Relaxed structures: C2/m Ni3Sn4(20-1) on P6/mmm ZrB2(10-11)

3 cells of Ni3Sn4(20-1) on 6 of ZrB2(10-11), with [1-32] along [1-543]; the film is strained by +4.5% and −2.3% in the plane and −0.4% along its normal. The learned potential PET-MAD placed the film on the substrate, for up to three pairs of terminations. DFT then relaxed up to 6 Å on each side of the interface, with the rest of the substrate held and the rest of the film rigid, and the same atoms of each slab alone.

The interface (72 B, 27 Ni, 36 Sn and 36 Zr atoms), relaxed in r2SCAN+rVV10:
171
Lattice="-7.9114 4.4825 0 -3.1646 -8.965 0 0 0 38.4" pbc="T T F"
B -6.327 -6.495 6.725
B -3.163 -6.495 6.725
B -7.91 -2.013 6.725
B -4.745 -2.013 6.725
B -1.581 -2.013 6.725
B -6.327 2.47 6.725
Zr -9.493 -3.911 6.973
Zr -6.329 -3.911 6.973
Zr -3.164 -3.911 6.973
Zr -7.911 0.571 6.973
Zr -4.746 0.571 6.973
Zr -1.582 0.571 6.973
B -7.91 -5.885 7.202
B -4.745 -5.885 7.202
B -9.492 -1.402 7.202
B -6.327 -1.402 7.202
B -3.163 -1.402 7.202
B -7.91 3.08 7.202
B -7.911 -4.738 8.751
B -4.746 -4.738 8.751
B -9.493 -0.256 8.751
B -6.329 -0.256 8.751
B -3.164 -0.256 8.751
B -7.911 4.227 8.751
Zr -6.33 -6.7 9.147
Zr -3.165 -6.7 9.147
Zr -7.912 -2.218 9.147
Zr -4.747 -2.218 9.147
Zr -1.583 -2.218 9.147
Zr -6.33 2.265 9.147
B -9.494 -4.175 9.456
B -6.329 -4.175 9.456
B -3.165 -4.175 9.456
B -7.912 0.307 9.456
B -4.747 0.307 9.456
B -1.583 0.307 9.456
B -4.746 -7.543 10.926
B -9.493 -3.06 10.926
B -6.329 -3.06 10.926
B -3.164 -3.06 10.926
B -7.911 1.422 10.926
B -4.746 1.422 10.926
Zr -7.911 -5.016 11.281
Zr -4.747 -5.016 11.281
Zr -9.493 -0.533 11.281
Zr -6.329 -0.533 11.281
Zr -3.164 -0.533 11.281
Zr -7.911 3.949 11.281
B -6.329 -6.989 11.638
B -3.165 -6.989 11.638
B -7.911 -2.506 11.638
B -4.747 -2.506 11.638
B -1.582 -2.506 11.638
B -6.329 1.976 11.638
B -6.329 -5.872 13.084
B -3.165 -5.872 13.084
B -7.911 -1.389 13.084
B -4.747 -1.389 13.084
B -1.582 -1.389 13.084
B -6.329 3.093 13.084
Zr -4.746 -7.834 13.447
Zr -6.329 -3.354 13.438
Zr -3.165 -3.357 13.447
Zr -9.496 -3.349 13.448
Zr -4.748 1.128 13.441
Zr -7.915 1.126 13.45
B -7.91 -5.307 13.797
B -4.739 -5.309 13.81
B -9.498 -0.828 13.812
B -6.336 -0.826 13.798
B -3.16 -0.825 13.798
B -7.914 3.662 13.802
B -3.165 -8.662 15.281
B -7.906 -4.182 15.257
B -4.74 -4.185 15.282
B -1.591 -4.194 15.29
B -6.336 0.288 15.262
B -3.162 0.293 15.265
Zr -6.326 -6.14 15.597
Zr -3.171 -6.141 15.646
Zr -7.911 -1.655 15.617
Zr -4.747 -1.657 15.573
Zr -1.581 -1.657 15.61
Zr -6.332 2.821 15.596
B -9.479 -3.615 15.982
B -6.329 -3.623 15.964
B -3.16 -3.627 16.003
B -7.923 0.848 15.985
B -4.752 0.854 15.952
B -1.586 0.857 15.999
B -4.76 2.024 17.305
B -9.469 -2.478 17.419
B -6.327 -2.491 17.381
B -3.151 -2.473 17.427
B -7.922 2.018 17.363
B -4.766 -6.968 17.453
Zr -11.043 -4.421 17.823
Zr -7.873 -4.446 17.761
Zr -6.333 0.065 17.807
Zr -3.221 0.069 17.811
Zr -4.75 -4.438 17.901
Zr -1.571 -4.446 17.901
B -4.749 -1.944 17.903
B -6.378 -6.399 18.025
B -1.577 -1.934 18.046
B -6.349 2.577 18.028
B -3.169 -6.433 18.092
B -7.857 -1.91 18.117
Ni -4.859 2.045 19.282
Ni -7.886 1.893 19.389
Sn -9.132 -3.027 19.994
Ni -3.395 -6.299 20.107
Sn -5.186 -1.677 20.084
Ni -7.689 -0.905 20.174
Sn -1.532 -0.525 20.158
Sn -6.011 -5.994 20.51
Ni -4.352 -4.075 20.52
Ni -3.78 0.447 20.709
Ni -7.086 3.763 21.048
Sn -1.9 -4.319 21.126
Ni -6.8 -3.519 21.102
Sn -6.227 1.161 21.239
Ni -3.058 -2.052 21.446
Sn -3.167 -7.594 22.737
Sn -8.353 -4.769 22.73
Sn -4.82 -3.317 22.844
Sn -0.871 -1.683 22.811
Sn -7.447 -1.724 22.876
Sn -3.656 -0.245 23.094
Sn -2.027 -4.857 24.228
Sn -5.722 -6.366 24.305
Sn -6.27 1.106 24.268
Ni -9.046 -2.997 24.605
Ni -5.356 -1.532 24.659
Ni -1.582 0.047 24.663
Ni -8.076 -5.678 25.053
Ni -4.384 -4.183 25.053
Ni -8.603 1.793 25.053
Ni -3.45 -6.826 25.46
Ni -7.669 -0.849 25.46
Ni -3.977 0.645 25.46
Sn -6.731 -3.516 25.799
Sn -3.039 -2.022 25.799
Sn -7.259 3.955 25.799
Sn -9.311 -2.118 27.108
Sn -5.619 -0.624 27.108
Sn -1.927 0.87 27.108
Sn -4.082 -5.115 27.343
Sn -8.301 0.862 27.343
Sn -4.609 2.356 27.343
Sn -6.681 -3.724 28.83
Sn -2.99 -2.23 28.83
Sn -7.209 3.747 28.83
Ni -5.73 -6.36 28.939
Ni -2.038 -4.866 28.939
Ni -6.257 1.111 28.939
Ni -9.052 -2.999 29.456
Ni -5.36 -1.505 29.456
Ni -1.668 -0.011 29.456
Ni -8.062 -5.728 29.77
Ni -4.37 -4.234 29.77
Ni -8.59 1.743 29.77
Sn -3.484 -6.797 30.178
Sn -7.703 -0.82 30.178
Sn -4.011 0.674 30.178
Sn -5.984 -5.551 31.554
Sn -2.292 -4.056 31.554
Sn -6.511 1.92 31.554
Sn -8.733 -4.058 31.736
Sn -5.041 -2.564 31.736
Sn -1.349 -1.07 31.736

The strained slab of C2/m Ni3Sn4(20-1) alone (27 Ni and 36 Sn atoms), relaxed in r2SCAN+rVV10:
63
Lattice="-7.9114 4.4825 0 -3.1646 -8.965 0 0 0 25.6" pbc="T T F"
Sn -8.96 -3.083 6.929
Sn -5.268 -1.589 6.929
Sn -1.576 -0.094 6.929
Ni -8.124 -5.525 7.427
Ni -4.432 -4.032 7.427
Ni -8.651 1.946 7.427
Ni -3.399 -6.847 7.603
Ni -7.619 -0.871 7.603
Ni -3.926 0.622 7.603
Sn -5.784 -6.092 7.899
Sn -2.092 -4.597 7.899
Sn -6.311 1.379 7.899
Ni -6.755 -3.372 8.106
Ni -3.062 -1.879 8.106
Ni -7.282 4.099 8.106
Sn -8.362 -4.681 9.738
Sn -4.67 -3.187 9.738
Sn -0.978 -1.692 9.738
Sn -3.151 -7.672 9.949
Sn -7.371 -1.696 9.949
Sn -3.679 -0.202 9.949
Sn -5.725 -6.295 11.097
Sn -2.033 -4.801 11.097
Sn -6.252 1.176 11.097
Ni -9.012 -2.972 11.643
Ni -5.32 -1.478 11.643
Ni -1.628 0.016 11.643
Ni -8.075 -5.634 11.988
Ni -4.383 -4.139 11.988
Ni -8.603 1.837 11.988
Ni -3.449 -6.782 12.394
Ni -7.669 -0.805 12.394
Ni -3.977 0.689 12.394
Sn -6.731 -3.472 12.733
Sn -3.039 -1.978 12.733
Sn -7.258 3.999 12.733
Sn -9.311 -2.074 14.042
Sn -5.619 -0.58 14.042
Sn -1.927 0.914 14.042
Sn -4.081 -5.071 14.278
Sn -8.3 0.906 14.278
Sn -4.608 2.4 14.278
Sn -6.681 -3.68 15.764
Sn -2.989 -2.186 15.764
Sn -7.208 3.791 15.764
Ni -5.729 -6.316 15.874
Ni -2.037 -4.822 15.874
Ni -6.256 1.155 15.874
Ni -9.051 -2.956 16.391
Ni -5.359 -1.461 16.391
Ni -1.667 0.033 16.391
Ni -8.062 -5.684 16.704
Ni -4.37 -4.19 16.704
Ni -8.589 1.787 16.704
Sn -3.483 -6.753 17.113
Sn -7.703 -0.776 17.113
Sn -4.011 0.718 17.113
Sn -5.983 -5.507 18.488
Sn -2.291 -4.013 18.488
Sn -6.511 1.964 18.488
Sn -8.732 -4.014 18.67
Sn -5.04 -2.52 18.67
Sn -1.348 -1.026 18.67

The interface (72 B, 27 Ni, 36 Sn and 36 Zr atoms), relaxed in r2SCAN+rVV10:
171
Lattice="-7.9114 4.4825 0 -3.1646 -8.965 0 0 0 38.4" pbc="T T F"
B -6.327 -6.495 6.669
B -3.163 -6.495 6.669
B -7.91 -2.013 6.669
B -4.745 -2.013 6.669
B -1.581 -2.013 6.669
B -6.327 2.47 6.669
Zr -9.493 -3.911 6.916
Zr -6.329 -3.911 6.916
Zr -3.164 -3.911 6.916
Zr -7.911 0.571 6.916
Zr -4.746 0.571 6.916
Zr -1.582 0.571 6.916
B -7.91 -5.885 7.146
B -4.745 -5.885 7.146
B -9.492 -1.402 7.146
B -6.327 -1.402 7.146
B -3.163 -1.402 7.146
B -7.91 3.08 7.146
B -7.911 -4.738 8.695
B -4.746 -4.738 8.695
B -9.493 -0.256 8.695
B -6.329 -0.256 8.695
B -3.164 -0.256 8.695
B -7.911 4.227 8.695
Zr -6.33 -6.7 9.091
Zr -3.165 -6.7 9.091
Zr -7.912 -2.218 9.091
Zr -4.747 -2.218 9.091
Zr -1.583 -2.218 9.091
Zr -6.33 2.265 9.091
B -9.494 -4.175 9.4
B -6.329 -4.175 9.4
B -3.165 -4.175 9.4
B -7.912 0.307 9.4
B -4.747 0.307 9.4
B -1.583 0.307 9.4
B -4.746 -7.543 10.87
B -9.493 -3.06 10.87
B -6.329 -3.06 10.87
B -3.164 -3.06 10.87
B -7.911 1.422 10.87
B -4.746 1.422 10.87
Zr -7.911 -5.016 11.225
Zr -4.747 -5.016 11.225
Zr -9.493 -0.533 11.225
Zr -6.329 -0.533 11.225
Zr -3.164 -0.533 11.225
Zr -7.911 3.949 11.225
B -6.329 -6.989 11.582
B -3.165 -6.989 11.582
B -7.911 -2.506 11.582
B -4.747 -2.506 11.582
B -1.582 -2.506 11.582
B -6.329 1.976 11.582
B -6.329 -5.872 13.027
B -3.165 -5.872 13.027
B -7.911 -1.389 13.027
B -4.747 -1.389 13.027
B -1.582 -1.389 13.027
B -6.329 3.093 13.027
Zr -4.744 -7.834 13.388
Zr -9.494 -3.351 13.398
Zr -6.331 -3.353 13.39
Zr -3.166 -3.357 13.383
Zr -7.91 1.127 13.389
Zr -4.75 1.13 13.389
B -7.912 -5.306 13.742
B -4.745 -5.308 13.739
B -9.492 -0.828 13.746
B -6.332 -0.825 13.747
B -3.165 -0.827 13.744
B -7.911 3.66 13.74
B -3.164 -8.671 15.233
B -7.911 -4.182 15.227
B -4.748 -4.191 15.21
B -1.577 -4.196 15.213
B -6.329 0.288 15.23
B -3.164 0.296 15.204
Zr -6.327 -6.142 15.532
Zr -4.753 -1.665 15.545
Zr -1.577 -1.672 15.536
Zr -6.332 2.834 15.533
Zr -3.163 -6.149 15.571
Zr -7.904 -1.655 15.569
B -9.498 -3.614 15.941
B -6.331 -3.62 15.937
B -3.162 -3.627 15.897
B -7.907 0.855 15.931
B -4.742 0.856 15.919
B -1.584 0.856 15.92
B -3.164 -2.465 17.265
B -4.742 2.003 17.331
B -4.767 -6.983 17.382
B -9.479 -2.497 17.444
B -7.922 1.992 17.37
B -6.319 -2.479 17.453
Zr -7.917 -4.43 17.724
Zr -4.73 -4.424 17.71
Zr -1.58 -4.434 17.733
Zr -3.143 0.018 17.714
Zr -3.19 -8.918 17.755
Zr -6.294 0.056 17.811
B -6.338 2.527 17.889
B -3.176 -6.48 18.017
B -6.332 -6.446 17.959
B -7.902 -1.947 18.019
B -4.721 -1.927 17.995
B -1.582 -1.932 17.975
Sn -3.054 -2.755 19.744
Sn -6.324 -4.877 20.145
Sn -6.336 3.012 20.081
Sn -3.513 -6.122 20.244
Sn -7.918 -0.397 20.27
Sn -3.948 1.15 20.284
Sn -1.472 -0.127 21.365
Sn -8.836 -3.157 21.697
Sn -5.262 -1.618 21.696
Ni -6.142 1.002 21.708
Ni -1.921 -5.044 21.931
Ni -5.535 -6.477 21.977
Ni -2.857 -2.238 22.221
Ni -7.087 3.622 22.331
Ni -6.511 -3.819 22.406
Ni -3.222 -7.193 22.722
Ni -7.48 -1.105 22.78
Ni -3.79 0.324 22.781
Sn -8.447 1.468 22.96
Sn -7.857 -6.037 23.078
Sn -4.138 -4.439 23.051
Sn -5.259 -7.412 24.382
Sn -9.519 -1.409 24.402
Sn -5.812 0.107 24.385
Sn -3.132 -1.385 24.63
Sn -10.519 -4.393 24.654
Sn -6.832 -2.846 24.681
Sn -7.924 -5.797 25.959
Sn -4.232 -4.302 25.959
Sn -8.452 1.674 25.959
Ni -8.862 -3.131 26.295
Ni -5.17 -1.637 26.295
Ni -1.478 -0.142 26.295
Ni -5.577 -6.468 26.702
Ni -1.885 -4.974 26.702
Ni -6.105 1.003 26.702
Ni -6.511 -3.825 27.108
Ni -2.819 -2.331 27.108
Ni -7.039 3.646 27.108
Sn -3.228 -7.131 27.532
Sn -7.448 -1.155 27.532
Sn -3.756 0.339 27.532
Sn -8.57 -4.03 28.764
Sn -4.878 -2.536 28.764
Sn -1.186 -1.042 28.764
Sn -5.864 -5.533 28.952
Sn -2.172 -4.038 28.952
Sn -6.392 1.938 28.952
Sn -3.258 -6.965 30.642
Ni -7.922 -5.764 30.594
Ni -4.23 -4.27 30.594
Sn -7.478 -0.988 30.642
Sn -3.786 0.506 30.642
Ni -8.45 1.707 30.594
Ni -8.793 -3.222 31.124
Ni -5.101 -1.728 31.124
Ni -1.409 -0.233 31.124
Ni -5.588 -6.423 31.232
Ni -1.897 -4.929 31.232
Ni -6.116 1.048 31.232
Sn -6.44 -3.972 31.769
Sn -2.748 -2.478 31.769
Sn -6.967 3.498 31.769

The strained slab of C2/m Ni3Sn4(20-1) alone (27 Ni and 36 Sn atoms), relaxed in r2SCAN+rVV10:
63
Lattice="-7.9114 4.4825 0 -3.1646 -8.965 0 0 0 25.6" pbc="T T F"
Sn -6.226 -4.856 6.909
Sn -2.527 -3.358 6.91
Sn -6.745 2.618 6.91
Sn -3.457 -6.401 7.029
Sn -7.676 -0.425 7.029
Sn -3.984 1.065 7.028
Sn -8.888 -3.126 8.468
Sn -5.196 -1.633 8.469
Sn -1.504 -0.138 8.47
Ni -5.54 -6.57 8.819
Ni -1.849 -5.075 8.821
Ni -6.068 0.9 8.82
Ni -6.544 -3.786 9.195
Ni -2.852 -2.291 9.196
Ni -7.072 3.686 9.195
Ni -3.224 -7.182 9.71
Sn -7.853 -6.051 9.74
Sn -4.161 -4.557 9.741
Ni -7.444 -1.206 9.71
Ni -3.752 0.289 9.711
Sn -8.38 1.42 9.74
Sn -5.28 -7.397 11.301
Sn -9.499 -1.421 11.301
Sn -5.807 0.073 11.301
Sn -10.5 -4.396 11.558
Sn -6.808 -2.902 11.558
Sn -3.116 -1.407 11.559
Sn -7.915 -5.801 12.859
Sn -4.223 -4.306 12.859
Sn -8.443 1.67 12.859
Ni -8.853 -3.135 13.195
Ni -5.161 -1.64 13.195
Ni -1.469 -0.146 13.195
Ni -5.569 -6.472 13.602
Ni -1.876 -4.978 13.602
Ni -6.096 0.999 13.602
Ni -6.503 -3.829 14.009
Ni -2.811 -2.335 14.009
Ni -7.03 3.642 14.009
Sn -3.22 -7.135 14.432
Sn -7.439 -1.159 14.432
Sn -3.747 0.336 14.432
Sn -8.561 -4.034 15.664
Sn -4.869 -2.54 15.664
Sn -1.177 -1.046 15.664
Sn -5.855 -5.537 15.852
Sn -2.163 -4.042 15.852
Sn -6.383 1.934 15.852
Sn -3.249 -6.969 17.542
Ni -7.913 -5.768 17.494
Ni -4.221 -4.274 17.494
Sn -7.469 -0.992 17.542
Sn -3.777 0.502 17.542
Ni -8.441 1.703 17.494
Ni -8.784 -3.226 18.024
Ni -5.092 -1.732 18.024
Ni -1.4 -0.237 18.024
Ni -5.58 -6.427 18.132
Ni -1.888 -4.933 18.132
Ni -6.107 1.044 18.132
Sn -6.431 -3.976 18.669
Sn -2.739 -2.482 18.669
Sn -6.958 3.495 18.669

The interface (72 B, 27 Ni, 36 Sn and 36 Zr atoms), relaxed in r2SCAN+rVV10:
171
Lattice="-7.9114 4.4825 0 -3.1646 -8.965 0 0 0 40.32" pbc="T T F"
B -6.327 -6.495 7.345
B -3.163 -6.495 7.345
B -7.91 -2.013 7.345
B -4.745 -2.013 7.345
B -1.581 -2.013 7.345
B -6.327 2.47 7.345
Zr -9.493 -3.911 7.592
Zr -6.329 -3.911 7.592
Zr -3.164 -3.911 7.592
Zr -7.911 0.571 7.592
Zr -4.746 0.571 7.592
Zr -1.582 0.571 7.592
B -7.91 -5.885 7.822
B -4.745 -5.885 7.822
B -9.492 -1.402 7.822
B -6.327 -1.402 7.822
B -3.163 -1.402 7.822
B -7.91 3.08 7.822
B -7.911 -4.738 9.371
B -4.746 -4.738 9.371
B -9.493 -0.256 9.371
B -6.329 -0.256 9.371
B -3.164 -0.256 9.371
B -7.911 4.227 9.371
Zr -6.33 -6.7 9.767
Zr -3.165 -6.7 9.767
Zr -7.912 -2.218 9.767
Zr -4.747 -2.218 9.767
Zr -1.583 -2.218 9.767
Zr -6.33 2.265 9.767
B -9.494 -4.175 10.076
B -6.329 -4.175 10.076
B -3.165 -4.175 10.076
B -7.912 0.307 10.076
B -4.747 0.307 10.076
B -1.583 0.307 10.076
B -4.746 -7.543 11.546
B -9.493 -3.06 11.546
B -6.329 -3.06 11.546
B -3.164 -3.06 11.546
B -7.911 1.422 11.546
B -4.746 1.422 11.546
Zr -7.911 -5.016 11.901
Zr -4.747 -5.016 11.901
Zr -9.493 -0.533 11.901
Zr -6.329 -0.533 11.901
Zr -3.164 -0.533 11.901
Zr -7.911 3.949 11.901
B -6.329 -6.989 12.258
B -3.165 -6.989 12.258
B -7.911 -2.506 12.258
B -4.747 -2.506 12.258
B -1.582 -2.506 12.258
B -6.329 1.976 12.258
B -6.329 -5.872 13.703
B -3.165 -5.872 13.703
B -7.911 -1.389 13.703
B -4.747 -1.389 13.703
B -1.582 -1.389 13.703
B -6.329 3.093 13.703
Zr -4.748 -7.832 14.074
Zr -9.497 -3.353 14.07
Zr -6.333 -3.358 14.057
Zr -3.164 -3.355 14.061
Zr -7.915 1.132 14.068
Zr -4.745 1.133 14.067
B -7.912 -5.308 14.417
B -4.745 -5.311 14.423
B -9.497 -0.825 14.423
B -6.333 -0.822 14.416
B -3.165 -0.819 14.416
B -7.912 3.661 14.418
B -3.168 -8.66 15.905
B -7.916 -4.189 15.886
B -4.744 -4.196 15.886
B -1.585 -4.191 15.907
B -6.336 0.3 15.891
B -3.172 0.302 15.908
Zr -6.331 -6.146 16.249
Zr -3.165 -6.138 16.249
Zr -7.918 -1.658 16.214
Zr -4.751 -1.659 16.197
Zr -1.592 -1.648 16.211
Zr -6.33 2.837 16.217
B -9.5 -3.616 16.622
B -6.324 -3.632 16.567
B -3.171 -3.629 16.599
B -7.912 0.858 16.604
B -4.756 0.861 16.603
B -1.592 0.877 16.619
B -6.328 -2.468 17.923
B -3.19 -2.487 18.006
B -7.909 2.008 18.03
B -4.744 -6.961 18.133
B -9.489 -2.482 18.149
B -4.767 1.997 18.069
Zr -3.199 -8.905 18.392
Zr -7.876 -4.418 18.384
Zr -4.742 -4.429 18.41
Zr -6.334 0.032 18.425
Zr -3.2 0.073 18.416
B -1.599 -1.946 18.543
Zr -9.473 0.051 18.481
B -7.896 -1.903 18.638
B -4.745 -1.908 18.615
B -6.337 2.528 18.618
B -6.346 -6.445 18.738
B -3.162 -6.407 18.714
Sn -6.245 -2.623 20.343
Sn -9.459 -5.183 20.645
Sn -2.001 -1.908 20.667
Sn -6.572 -6.596 21.134
Sn -3.035 -5.348 21.183
Sn -7.197 0.82 21.33
Ni -7.567 -4.104 21.961
Ni -4.012 -2.66 21.979
Ni -4.865 0.028 22.097
Ni -8.511 -1.418 22.183
Ni -8.146 3.458 22.2
Ni -4.321 -7.419 22.254
Ni -5.155 -4.908 22.617
Ni -1.525 -3.48 22.586
Ni -5.628 2.523 22.693
Sn -9.871 -3.432 23.004
Sn -6.205 -2.035 23.128
Sn -2.586 -0.425 23.06
Sn -7.238 -5.07 24.315
Sn -3.559 -3.583 24.318
Sn -7.771 2.37 24.37
Sn -4.584 -6.501 24.601
Sn -8.813 -0.554 24.58
Sn -5.107 0.911 24.571
Sn -9.894 -3.485 25.933
Sn -6.202 -1.991 25.933
Sn -2.51 -0.496 25.933
Ni -6.612 -6.795 26.27
Ni -2.92 -5.301 26.27
Ni -7.14 0.675 26.27
Ni -7.547 -4.156 26.677
Ni -3.855 -2.662 26.677
Ni -8.075 3.315 26.677
Ni -4.262 -7.49 27.083
Ni -8.481 -1.513 27.083
Ni -4.789 -0.019 27.083
Sn -5.2 -4.823 27.422
Sn -1.508 -3.329 27.422
Sn -5.727 2.648 27.422
Sn -2.615 -6.234 28.735
Sn -6.834 -0.257 28.735
Sn -3.142 1.237 28.735
Sn -7.841 -3.239 28.962
Sn -4.149 -1.745 28.962
Sn -0.457 -0.251 28.962
Sn -5.23 -4.682 30.437
Sn -1.538 -3.188 30.437
Sn -5.758 2.789 30.437
Ni -9.898 -3.459 30.555
Ni -6.206 -1.965 30.555
Ni -2.514 -0.471 30.555
Ni -6.561 -6.842 31.085
Ni -2.869 -5.348 31.085
Ni -7.089 0.628 31.085
Ni -7.546 -4.137 31.35
Ni -3.854 -2.643 31.35
Ni -8.073 3.334 31.35
Sn -4.214 -7.568 31.791
Sn -8.433 -1.591 31.791
Sn -4.741 -0.097 31.791
Sn -9.51 -4.561 33.009
Sn -5.818 -3.067 33.009
Sn -2.126 -1.572 33.009

The strained slab of C2/m Ni3Sn4(20-1) alone (27 Ni and 36 Sn atoms), relaxed in r2SCAN+rVV10:
63
Lattice="-7.9114 4.4825 0 -3.1646 -8.965 0 0 0 25.92" pbc="T T F"
Sn -9.429 -5.03 6.586
Sn -5.74 -3.53 6.587
Sn -2.044 -2.046 6.585
Sn -6.728 -6.664 7.861
Sn -3.035 -5.17 7.861
Sn -7.255 0.806 7.859
Ni -7.614 -4.161 8.254
Ni -3.922 -2.668 8.254
Ni -8.141 3.309 8.254
Ni -4.362 -7.407 8.525
Ni -8.581 -1.432 8.525
Ni -4.89 0.064 8.525
Ni -5.269 -4.82 9.038
Ni -1.578 -3.325 9.04
Ni -5.797 2.651 9.039
Sn -9.924 -3.603 9.22
Sn -6.231 -2.108 9.223
Sn -2.539 -0.615 9.219
Sn -7.323 -5.033 10.664
Sn -3.631 -3.538 10.664
Sn -7.851 2.438 10.664
Sn -4.634 -6.507 10.882
Sn -8.853 -0.53 10.882
Sn -5.161 0.964 10.882
Sn -9.954 -3.435 12.219
Sn -6.262 -1.941 12.219
Sn -2.57 -0.447 12.219
Ni -6.673 -6.746 12.556
Ni -2.981 -5.251 12.556
Ni -7.2 0.725 12.556
Ni -7.607 -4.106 12.963
Ni -3.915 -2.612 12.963
Ni -8.135 3.365 12.963
Ni -4.322 -7.44 13.369
Ni -8.541 -1.463 13.369
Ni -4.849 0.031 13.369
Sn -5.26 -4.773 13.708
Sn -1.568 -3.279 13.708
Sn -5.787 2.697 13.708
Sn -2.675 -6.184 15.021
Sn -6.895 -0.207 15.021
Sn -3.203 1.287 15.021
Sn -7.901 -3.189 15.248
Sn -4.209 -1.695 15.248
Sn -0.517 -0.201 15.248
Sn -5.291 -4.632 16.723
Sn -1.599 -3.138 16.723
Sn -5.818 2.839 16.723
Ni -9.958 -3.409 16.841
Ni -6.266 -1.915 16.841
Ni -2.574 -0.421 16.841
Ni -6.621 -6.793 17.37
Ni -2.929 -5.298 17.37
Ni -7.149 0.678 17.37
Ni -7.606 -4.087 17.635
Ni -3.914 -2.593 17.635
Ni -8.134 3.384 17.635
Sn -4.274 -7.518 18.077
Sn -8.493 -1.542 18.077
Sn -4.801 -0.048 18.077
Sn -9.57 -4.511 19.294
Sn -5.878 -3.017 19.294
Sn -2.186 -1.522 19.294
